Relaxed structures from a DFT study of the reaction O-GaMe2* + H2O → O-GaMe(OH)* + CH4 (co-reactant's ligand exchange; following O-H* + GaMe3 → O-GaMe2* + CH4; the grafted Ga is bonded to one O and one OH of the surface) on hydroxylated rutile SnO2(110), with 4.7 terminal OH and 4.7 bridging OH per nm²

They can include metastable forms and reference structures, such as a clean host or a free molecule. Learned potentials proposed many of the starting structures, and made any amorphous part.

A slab (CGaH27O109Sn48), relaxed in r2SCAN+rVV10 with the first 90 atoms held:
186
Lattice="11.7086 0 0 4.0184 10.9974 0 0 0 32.5" pbc="T T F"
H 0.828 0.143 6.003
H 3.453 1.976 6.006
H 6.062 3.806 6
H 8.692 5.643 6.003
H 11.317 7.475 6.007
H 13.927 9.304 6.001
O 2.922 1.295 6.444
O 5.537 3.125 6.444
O 8.164 4.962 6.444
O 10.786 6.794 6.445
O 13.402 8.622 6.445
O 4.319 10.459 6.444
H 6.565 1.755 6.693
H 9.187 3.588 6.692
H 11.807 5.422 6.694
H 2.718 7.256 6.695
H 5.341 9.089 6.694
H 7.963 10.921 6.693
O 7.095 1.01 7.107
O 9.716 2.843 7.107
O 12.337 4.676 7.109
O 3.249 6.51 7.108
O 5.871 8.343 7.108
O 8.492 10.176 7.108
O 9.669 0.12 8.24
O 12.29 1.953 8.241
O 3.202 3.786 8.242
O 5.824 5.618 8.24
O 8.445 7.452 8.241
O 11.066 9.284 8.242
Sn 2.659 1.777 8.392
Sn 5.279 3.61 8.392
Sn 7.901 5.443 8.391
Sn 10.522 7.275 8.392
Sn 13.143 9.109 8.392
Sn 4.056 10.942 8.392
Sn 8.5 1.793 8.464
Sn 11.122 3.626 8.466
Sn 2.034 5.459 8.466
Sn 4.655 7.292 8.465
Sn 7.277 9.125 8.466
Sn 9.898 10.958 8.466
O 4.719 1.633 8.638
O 7.339 3.466 8.635
O 9.961 5.299 8.638
O 12.582 7.132 8.638
O 3.494 8.965 8.635
O 6.116 10.798 8.637
O 7.262 0.776 9.745
O 9.883 2.609 9.745
O 12.504 4.442 9.746
O 3.417 6.274 9.746
O 6.038 8.107 9.745
O 8.659 9.94 9.746
O 11.658 0.071 10.449
O 5.192 3.738 10.449
O 7.813 5.57 10.449
O 2.571 1.904 10.45
O 10.434 7.403 10.45
O 13.056 9.236 10.45
Sn 1.314 0.911 11.747
O 5.114 1.058 11.712
Sn 3.936 2.744 11.747
O 7.735 2.891 11.712
Sn 6.556 4.577 11.747
O 10.356 4.724 11.713
Sn 9.178 6.41 11.747
O 12.977 6.557 11.713
Sn 11.799 8.243 11.747
O 3.89 8.39 11.713
Sn 14.42 10.076 11.748
O 6.511 10.223 11.714
Sn 7.173 0.904 11.802
Sn 9.794 2.737 11.802
Sn 12.415 4.57 11.802
Sn 3.328 6.403 11.802
Sn 5.949 8.236 11.802
Sn 8.57 10.069 11.802
O 9.226 0.759 11.857
O 11.847 2.592 11.857
O 2.76 4.425 11.858
O 5.381 6.258 11.858
O 8.002 8.091 11.858
O 10.623 9.924 11.857
O 2.657 1.782 13.054
O 5.278 3.615 13.054
O 7.899 5.448 13.054
O 10.52 7.28 13.054
O 13.141 9.114 13.054
O 4.054 10.947 13.054
O 7.134 0.968 13.85
O 9.745 2.798 13.848
O 12.367 4.639 13.846
O 3.277 6.473 13.847
O 5.901 8.302 13.845
O 8.53 10.132 13.846
Sn 5.851 0.012 15.148
Sn 11.703 0.019 15.102
O 9.646 0.163 15.066
Sn 2.612 1.851 15.097
O 12.265 1.997 15.053
Sn 5.232 3.68 15.105
Sn 11.084 3.677 15.15
O 3.178 3.83 15.051
Sn 7.847 5.512 15.108
O 5.796 5.661 15.05
Sn 10.471 7.345 15.097
O 8.415 7.494 15.06
Sn 7.244 9.178 15.145
Sn 13.096 9.179 15.098
O 11.04 9.326 15.054
O 4.672 1.694 15.181
Sn 8.466 1.842 15.163
O 7.289 3.526 15.182
O 9.904 5.362 15.183
Sn 13.709 5.509 15.157
O 12.53 7.195 15.184
Sn 4.622 7.342 15.15
O 3.446 9.03 15.188
O 6.07 10.861 15.17
O 12.44 4.524 16.444
O 5.985 8.196 16.445
O 8.6 10.041 16.449
O 7.19 0.861 16.468
O 9.814 2.703 16.453
O 3.363 6.363 16.451
O 2.558 1.944 17.147
O 10.384 7.456 17.15
O 11.662 0.124 17.159
O 5.164 3.769 17.159
O 7.755 5.605 17.172
O 13.016 9.291 17.153
O 10.301 4.778 18.27
O 12.927 6.62 18.268
O 3.854 8.449 18.293
O 6.485 10.282 18.3
Sn 3.889 2.802 18.45
O 7.665 2.922 18.354
Sn 9.141 6.442 18.43
Sn 11.77 8.272 18.424
Sn 14.41 10.118 18.413
Sn 7.154 0.941 18.536
Sn 1.308 0.975 18.458
O 5.093 1.102 18.452
Sn 9.747 2.801 18.513
Sn 6.506 4.602 18.482
Sn 12.36 4.639 18.503
Sn 3.284 6.465 18.513
Sn 5.91 8.301 18.495
Sn 8.533 10.126 18.496
O 9.244 0.789 18.574
O 11.817 2.631 18.634
O 2.707 4.482 18.6
O 5.364 6.311 18.643
O 7.987 8.124 18.639
O 10.589 9.927 18.639
O 2.674 1.783 19.775
O 5.182 3.698 19.774
O 7.932 5.405 19.812
O 10.548 7.231 19.79
O 13.166 9.096 19.79
O 4.09 10.908 19.803
H 8.463 4.664 20.225
H 11.076 6.485 20.204
H 13.692 8.353 20.209
H 4.615 10.173 20.221
O 9.51 3.255 20.469
O 12.105 5.106 20.457
O 3.012 6.951 20.459
O 5.733 8.776 20.467
O 7.255 1.046 20.556
H 5.195 3.044 20.635
O 8.195 10.312 20.555
H 7.55 9.611 20.78
H 7.582 0.201 20.888
H 8.949 2.574 20.872
H 11.564 4.427 20.886
H 2.476 6.271 20.891
H 5.251 8.083 20.94
Ga 3.473 0.973 21.307
H 5.807 1.511 21.331
O 4.978 2.009 21.532
H 1.191 0.723 22.366
C 2.212 0.604 22.73
H 6.352 10.584 23.1
H 2.372 1.297 23.556

A slab (CGaH27O109Sn48), relaxed in r2SCAN+rVV10 with the first 90 atoms held:
186
Lattice="11.7086 0 0 4.0184 10.9974 0 0 0 32.5" pbc="T T F"
H 0.828 0.143 6.003
H 3.453 1.976 6.006
H 6.062 3.806 6
H 8.692 5.643 6.003
H 11.317 7.475 6.007
H 13.927 9.304 6.001
O 2.922 1.295 6.444
O 5.537 3.125 6.444
O 8.164 4.962 6.444
O 10.786 6.794 6.445
O 13.402 8.622 6.445
O 4.319 10.459 6.444
H 6.565 1.755 6.693
H 9.187 3.588 6.692
H 11.807 5.422 6.694
H 2.718 7.256 6.695
H 5.341 9.089 6.694
H 7.963 10.921 6.693
O 7.095 1.01 7.107
O 9.716 2.843 7.107
O 12.337 4.676 7.109
O 3.249 6.51 7.108
O 5.871 8.343 7.108
O 8.492 10.176 7.108
O 9.669 0.12 8.24
O 12.29 1.953 8.241
O 3.202 3.786 8.242
O 5.824 5.618 8.24
O 8.445 7.452 8.241
O 11.066 9.284 8.242
Sn 2.659 1.777 8.392
Sn 5.279 3.61 8.392
Sn 7.901 5.443 8.391
Sn 10.522 7.275 8.392
Sn 13.143 9.109 8.392
Sn 4.056 10.942 8.392
Sn 8.5 1.793 8.464
Sn 11.122 3.626 8.466
Sn 2.034 5.459 8.466
Sn 4.655 7.292 8.465
Sn 7.277 9.125 8.466
Sn 9.898 10.958 8.466
O 4.719 1.633 8.638
O 7.339 3.466 8.635
O 9.961 5.299 8.638
O 12.582 7.132 8.638
O 3.494 8.965 8.635
O 6.116 10.798 8.637
O 7.262 0.776 9.745
O 9.883 2.609 9.745
O 12.504 4.442 9.746
O 3.417 6.274 9.746
O 6.038 8.107 9.745
O 8.659 9.94 9.746
O 11.658 0.071 10.449
O 5.192 3.738 10.449
O 7.813 5.57 10.449
O 2.571 1.904 10.45
O 10.434 7.403 10.45
O 13.056 9.236 10.45
Sn 1.314 0.911 11.747
O 5.114 1.058 11.712
Sn 3.936 2.744 11.747
O 7.735 2.891 11.712
Sn 6.556 4.577 11.747
O 10.356 4.724 11.713
Sn 9.178 6.41 11.747
O 12.977 6.557 11.713
Sn 11.799 8.243 11.747
O 3.89 8.39 11.713
Sn 14.42 10.076 11.748
O 6.511 10.223 11.714
Sn 7.173 0.904 11.802
Sn 9.794 2.737 11.802
Sn 12.415 4.57 11.802
Sn 3.328 6.403 11.802
Sn 5.949 8.236 11.802
Sn 8.57 10.069 11.802
O 9.226 0.759 11.857
O 11.847 2.592 11.857
O 2.76 4.425 11.858
O 5.381 6.258 11.858
O 8.002 8.091 11.858
O 10.623 9.924 11.857
O 2.657 1.782 13.054
O 5.278 3.615 13.054
O 7.899 5.448 13.054
O 10.52 7.28 13.054
O 13.141 9.114 13.054
O 4.054 10.947 13.054
O 7.13 0.974 13.845
O 9.745 2.806 13.847
O 12.368 4.64 13.845
O 3.286 6.471 13.849
O 8.523 10.13 13.844
O 5.902 8.296 13.85
Sn 5.847 0.012 15.137
Sn 11.697 0.015 15.103
O 9.641 0.163 15.053
Sn 2.61 1.849 15.098
O 12.265 1.995 15.054
Sn 5.227 3.677 15.105
O 3.177 3.829 15.05
Sn 7.851 5.514 15.098
Sn 13.712 5.514 15.149
O 5.795 5.658 15.064
Sn 10.476 7.349 15.098
O 8.42 7.496 15.054
Sn 7.238 9.172 15.149
Sn 13.098 9.182 15.107
O 11.043 9.33 15.056
O 4.668 1.692 15.173
Sn 8.466 1.844 15.157
O 7.286 3.528 15.187
Sn 11.09 3.678 15.153
O 9.91 5.364 15.184
O 12.533 7.199 15.183
Sn 4.625 7.343 15.164
O 3.446 9.026 15.183
O 6.067 10.858 15.181
O 9.826 2.688 16.446
O 12.453 4.532 16.443
O 8.595 10.036 16.441
O 7.187 0.858 16.453
O 3.354 6.369 16.456
O 5.982 8.2 16.468
O 2.551 1.937 17.15
O 7.767 5.633 17.15
O 11.636 0.106 17.153
O 5.142 3.75 17.167
O 10.401 7.473 17.153
O 13.037 9.298 17.172
O 7.687 2.943 18.271
O 10.306 4.785 18.258
O 12.936 6.62 18.277
Sn 1.279 0.971 18.435
O 5.058 1.09 18.374
Sn 6.524 4.606 18.42
Sn 9.158 6.445 18.423
Sn 11.78 8.289 18.436
O 3.872 8.456 18.357
O 6.472 10.259 18.39
Sn 7.133 0.968 18.511
Sn 3.881 2.775 18.473
Sn 9.755 2.799 18.503
Sn 12.368 4.645 18.501
Sn 3.284 6.47 18.515
Sn 5.923 8.272 18.54
Sn 8.529 10.122 18.478
Sn 14.413 10.13 18.474
O 9.192 0.793 18.619
O 11.822 2.662 18.589
O 2.735 4.467 18.649
O 5.349 6.261 18.598
O 8.016 8.129 18.623
O 10.599 9.956 18.668
O 11.69 0.082 19.759
O 2.657 1.745 19.778
O 5.312 3.57 19.809
O 7.928 5.404 19.781
O 10.556 7.241 19.794
O 13.173 9.073 19.814
H 5.846 2.835 20.221
H 8.458 4.663 20.196
H 11.086 6.495 20.206
H 13.7 8.334 20.232
O 6.942 1.459 20.472
O 9.508 3.279 20.451
O 12.1 5.107 20.457
O 3.042 6.907 20.475
O 5.908 8.326 20.551
O 8.328 10.338 20.564
H 4.563 10.876 20.645
H 8.971 2.599 20.882
H 11.541 4.434 20.872
H 2.505 6.222 20.898
H 5.231 7.714 20.877
H 8.063 9.469 20.904
H 6.565 0.732 20.982
Ga 3.1 0.72 21.313
H 5.749 9.78 21.354
O 5.591 10.729 21.594
H 4.718 2.412 22.299
C 3.975 1.729 22.71
H 3.229 2.317 23.245
H 4.461 1.06 23.42

A slab (CGaH27O109Sn48), relaxed in r2SCAN+rVV10 with the first 90 atoms held:
186
Lattice="11.7086 0 0 4.0184 10.9974 0 0 0 32.5" pbc="T T F"
H 0.828 0.143 6.003
H 3.453 1.976 6.006
H 6.062 3.806 6
H 8.692 5.643 6.003
H 11.317 7.475 6.007
H 13.927 9.304 6.001
O 2.922 1.295 6.444
O 5.537 3.125 6.444
O 8.164 4.962 6.444
O 10.786 6.794 6.445
O 13.402 8.622 6.445
O 4.319 10.459 6.444
H 6.565 1.755 6.693
H 9.187 3.588 6.692
H 11.807 5.422 6.694
H 2.718 7.256 6.695
H 5.341 9.089 6.694
H 7.963 10.921 6.693
O 7.095 1.01 7.107
O 9.716 2.843 7.107
O 12.337 4.676 7.109
O 3.249 6.51 7.108
O 5.871 8.343 7.108
O 8.492 10.176 7.108
O 9.669 0.12 8.24
O 12.29 1.953 8.241
O 3.202 3.786 8.242
O 5.824 5.618 8.24
O 8.445 7.452 8.241
O 11.066 9.284 8.242
Sn 2.659 1.777 8.392
Sn 5.279 3.61 8.392
Sn 7.901 5.443 8.391
Sn 10.522 7.275 8.392
Sn 13.143 9.109 8.392
Sn 4.056 10.942 8.392
Sn 8.5 1.793 8.464
Sn 11.122 3.626 8.466
Sn 2.034 5.459 8.466
Sn 4.655 7.292 8.465
Sn 7.277 9.125 8.466
Sn 9.898 10.958 8.466
O 4.719 1.633 8.638
O 7.339 3.466 8.635
O 9.961 5.299 8.638
O 12.582 7.132 8.638
O 3.494 8.965 8.635
O 6.116 10.798 8.637
O 7.262 0.776 9.745
O 9.883 2.609 9.745
O 12.504 4.442 9.746
O 3.417 6.274 9.746
O 6.038 8.107 9.745
O 8.659 9.94 9.746
O 11.658 0.071 10.449
O 5.192 3.738 10.449
O 7.813 5.57 10.449
O 2.571 1.904 10.45
O 10.434 7.403 10.45
O 13.056 9.236 10.45
Sn 1.314 0.911 11.747
O 5.114 1.058 11.712
Sn 3.936 2.744 11.747
O 7.735 2.891 11.712
Sn 6.556 4.577 11.747
O 10.356 4.724 11.713
Sn 9.178 6.41 11.747
O 12.977 6.557 11.713
Sn 11.799 8.243 11.747
O 3.89 8.39 11.713
Sn 14.42 10.076 11.748
O 6.511 10.223 11.714
Sn 7.173 0.904 11.802
Sn 9.794 2.737 11.802
Sn 12.415 4.57 11.802
Sn 3.328 6.403 11.802
Sn 5.949 8.236 11.802
Sn 8.57 10.069 11.802
O 9.226 0.759 11.857
O 11.847 2.592 11.857
O 2.76 4.425 11.858
O 5.381 6.258 11.858
O 8.002 8.091 11.858
O 10.623 9.924 11.857
O 2.657 1.782 13.054
O 5.278 3.615 13.054
O 7.899 5.448 13.054
O 10.52 7.28 13.054
O 13.141 9.114 13.054
O 4.054 10.947 13.054
O 7.134 0.968 13.85
O 9.746 2.798 13.848
O 12.366 4.64 13.845
O 3.277 6.474 13.847
O 5.901 8.303 13.845
O 8.529 10.132 13.845
O 5.796 5.662 15.048
Sn 5.851 0.012 15.148
Sn 11.703 0.019 15.102
O 9.646 0.163 15.065
Sn 2.612 1.851 15.097
O 12.265 1.997 15.053
Sn 5.232 3.681 15.104
O 3.178 3.83 15.05
Sn 7.847 5.512 15.11
Sn 10.471 7.345 15.098
O 8.415 7.494 15.06
Sn 7.244 9.178 15.145
Sn 13.096 9.179 15.099
O 11.04 9.326 15.054
O 4.672 1.693 15.179
Sn 8.466 1.842 15.163
O 7.29 3.525 15.18
Sn 11.084 3.677 15.15
O 9.904 5.362 15.183
Sn 13.71 5.509 15.157
O 12.53 7.195 15.183
Sn 4.622 7.342 15.151
O 3.446 9.03 15.188
O 6.07 10.861 15.17
O 12.44 4.523 16.444
O 5.985 8.196 16.445
O 8.6 10.041 16.449
O 7.191 0.861 16.468
O 9.815 2.701 16.453
O 3.364 6.363 16.451
O 2.56 1.944 17.147
O 11.661 0.124 17.16
O 5.166 3.769 17.155
O 7.752 5.603 17.174
O 10.383 7.456 17.15
O 13.016 9.292 17.153
O 10.301 4.777 18.269
O 12.928 6.62 18.268
O 3.854 8.449 18.294
O 6.486 10.282 18.303
Sn 3.892 2.805 18.447
O 7.667 2.921 18.355
Sn 9.14 6.44 18.43
Sn 11.77 8.272 18.424
Sn 14.411 10.118 18.415
Sn 7.154 0.941 18.535
Sn 1.309 0.976 18.457
O 5.093 1.1 18.451
Sn 9.747 2.801 18.513
Sn 6.502 4.599 18.488
Sn 12.36 4.64 18.502
Sn 3.285 6.465 18.514
Sn 5.91 8.3 18.496
Sn 8.533 10.126 18.495
O 9.243 0.788 18.577
O 11.818 2.631 18.633
O 2.706 4.482 18.598
O 5.364 6.311 18.643
O 7.987 8.124 18.641
O 10.589 9.927 18.64
O 2.675 1.784 19.773
O 5.184 3.689 19.773
O 7.932 5.405 19.814
O 10.548 7.23 19.79
O 13.166 9.095 19.791
O 4.091 10.911 19.803
H 8.464 4.666 20.227
H 11.076 6.484 20.204
H 13.692 8.351 20.209
H 4.614 10.177 20.225
O 9.515 3.255 20.47
O 12.104 5.105 20.457
O 3.013 6.95 20.459
O 5.733 8.772 20.469
O 7.25 1.042 20.558
O 8.197 10.317 20.558
H 5.183 3.004 20.652
H 7.555 9.615 20.785
H 7.575 0.196 20.889
H 8.957 2.574 20.877
H 11.562 4.426 20.885
H 2.477 6.27 20.892
H 5.249 8.078 20.938
Ga 3.475 0.979 21.302
H 5.822 1.514 21.312
O 4.991 2.016 21.513
H 1.312 1.209 22.575
C 2.225 0.634 22.739
H 5.983 10.574 22.775
H 2.656 0.924 23.697

A slab (CGaH27O109Sn48), relaxed in r2SCAN+rVV10 with the first 90 atoms held:
186
Lattice="11.7086 0 0 4.0184 10.9974 0 0 0 32.5" pbc="T T F"
H 0.828 0.143 6.003
H 3.453 1.976 6.006
H 6.062 3.806 6
H 8.692 5.643 6.003
H 11.317 7.475 6.007
H 13.927 9.304 6.001
O 2.922 1.295 6.444
O 5.537 3.125 6.444
O 8.164 4.962 6.444
O 10.786 6.794 6.445
O 13.402 8.622 6.445
O 4.319 10.459 6.444
H 6.565 1.755 6.693
H 9.187 3.588 6.692
H 11.807 5.422 6.694
H 2.718 7.256 6.695
H 5.341 9.089 6.694
H 7.963 10.921 6.693
O 7.095 1.01 7.107
O 9.716 2.843 7.107
O 12.337 4.676 7.109
O 3.249 6.51 7.108
O 5.871 8.343 7.108
O 8.492 10.176 7.108
O 9.669 0.12 8.24
O 12.29 1.953 8.241
O 3.202 3.786 8.242
O 5.824 5.618 8.24
O 8.445 7.452 8.241
O 11.066 9.284 8.242
Sn 2.659 1.777 8.392
Sn 5.279 3.61 8.392
Sn 7.901 5.443 8.391
Sn 10.522 7.275 8.392
Sn 13.143 9.109 8.392
Sn 4.056 10.942 8.392
Sn 8.5 1.793 8.464
Sn 11.122 3.626 8.466
Sn 2.034 5.459 8.466
Sn 4.655 7.292 8.465
Sn 7.277 9.125 8.466
Sn 9.898 10.958 8.466
O 4.719 1.633 8.638
O 7.339 3.466 8.635
O 9.961 5.299 8.638
O 12.582 7.132 8.638
O 3.494 8.965 8.635
O 6.116 10.798 8.637
O 7.262 0.776 9.745
O 9.883 2.609 9.745
O 12.504 4.442 9.746
O 3.417 6.274 9.746
O 6.038 8.107 9.745
O 8.659 9.94 9.746
O 11.658 0.071 10.449
O 5.192 3.738 10.449
O 7.813 5.57 10.449
O 2.571 1.904 10.45
O 10.434 7.403 10.45
O 13.056 9.236 10.45
Sn 1.314 0.911 11.747
O 5.114 1.058 11.712
Sn 3.936 2.744 11.747
O 7.735 2.891 11.712
Sn 6.556 4.577 11.747
O 10.356 4.724 11.713
Sn 9.178 6.41 11.747
O 12.977 6.557 11.713
Sn 11.799 8.243 11.747
O 3.89 8.39 11.713
Sn 14.42 10.076 11.748
O 6.511 10.223 11.714
Sn 7.173 0.904 11.802
Sn 9.794 2.737 11.802
Sn 12.415 4.57 11.802
Sn 3.328 6.403 11.802
Sn 5.949 8.236 11.802
Sn 8.57 10.069 11.802
O 9.226 0.759 11.857
O 11.847 2.592 11.857
O 2.76 4.425 11.858
O 5.381 6.258 11.858
O 8.002 8.091 11.858
O 10.623 9.924 11.857
O 2.657 1.782 13.054
O 5.278 3.615 13.054
O 7.899 5.448 13.054
O 10.52 7.28 13.054
O 13.141 9.114 13.054
O 4.054 10.947 13.054
O 7.134 0.968 13.85
O 9.746 2.798 13.848
O 12.367 4.639 13.845
O 3.278 6.473 13.847
O 5.901 8.303 13.845
O 8.53 10.132 13.846
O 5.796 5.661 15.049
Sn 5.851 0.012 15.148
Sn 11.703 0.019 15.102
O 9.646 0.163 15.065
Sn 2.612 1.85 15.098
O 12.265 1.997 15.053
Sn 5.232 3.68 15.105
Sn 11.084 3.677 15.15
O 3.178 3.83 15.051
Sn 7.847 5.512 15.109
Sn 10.471 7.345 15.097
O 8.415 7.494 15.06
Sn 7.244 9.178 15.145
Sn 13.096 9.179 15.098
O 11.04 9.326 15.054
O 4.672 1.693 15.18
Sn 8.466 1.842 15.163
O 7.29 3.525 15.182
O 9.904 5.362 15.183
Sn 13.71 5.509 15.156
O 12.53 7.195 15.183
Sn 4.622 7.342 15.15
O 3.446 9.03 15.188
O 6.07 10.861 15.17
O 12.44 4.523 16.443
O 5.985 8.195 16.445
O 8.6 10.041 16.449
O 7.19 0.861 16.468
O 9.814 2.702 16.453
O 3.364 6.363 16.451
O 2.559 1.944 17.147
O 10.383 7.456 17.15
O 11.662 0.124 17.16
O 5.164 3.77 17.157
O 7.753 5.604 17.173
O 13.016 9.291 17.153
O 10.301 4.778 18.269
O 12.928 6.62 18.267
O 3.854 8.449 18.294
O 6.485 10.283 18.3
Sn 3.891 2.804 18.449
O 7.666 2.921 18.355
Sn 9.14 6.441 18.43
Sn 11.77 8.272 18.424
Sn 14.41 10.118 18.413
Sn 7.154 0.941 18.535
Sn 1.309 0.976 18.458
O 5.093 1.101 18.452
Sn 9.747 2.801 18.513
Sn 6.504 4.601 18.485
Sn 12.36 4.64 18.502
Sn 3.284 6.466 18.513
Sn 5.91 8.301 18.495
Sn 8.532 10.126 18.496
O 9.244 0.789 18.575
O 11.818 2.632 18.634
O 2.707 4.482 18.6
O 5.364 6.311 18.645
O 7.987 8.124 18.639
O 10.589 9.927 18.64
O 2.675 1.783 19.776
O 5.185 3.693 19.774
O 7.933 5.405 19.813
O 10.549 7.23 19.789
O 13.166 9.095 19.79
O 4.091 10.907 19.802
H 8.464 4.665 20.226
H 11.077 6.483 20.202
H 13.693 8.35 20.207
H 4.617 10.171 20.218
O 9.514 3.255 20.469
O 12.103 5.109 20.456
O 3.008 6.952 20.458
O 5.734 8.782 20.467
O 7.255 1.042 20.557
H 5.191 3.023 20.643
O 8.194 10.314 20.556
H 7.545 9.615 20.78
H 7.581 0.195 20.886
H 8.956 2.574 20.875
H 11.562 4.43 20.885
H 2.469 6.274 20.889
H 5.257 8.09 20.946
Ga 3.478 0.977 21.305
H 5.818 1.512 21.322
O 4.989 2.013 21.523
H 1.22 0.542 22.359
C 2.235 0.627 22.747
H 6.51 10.699 23.263
H 2.266 1.446 23.465
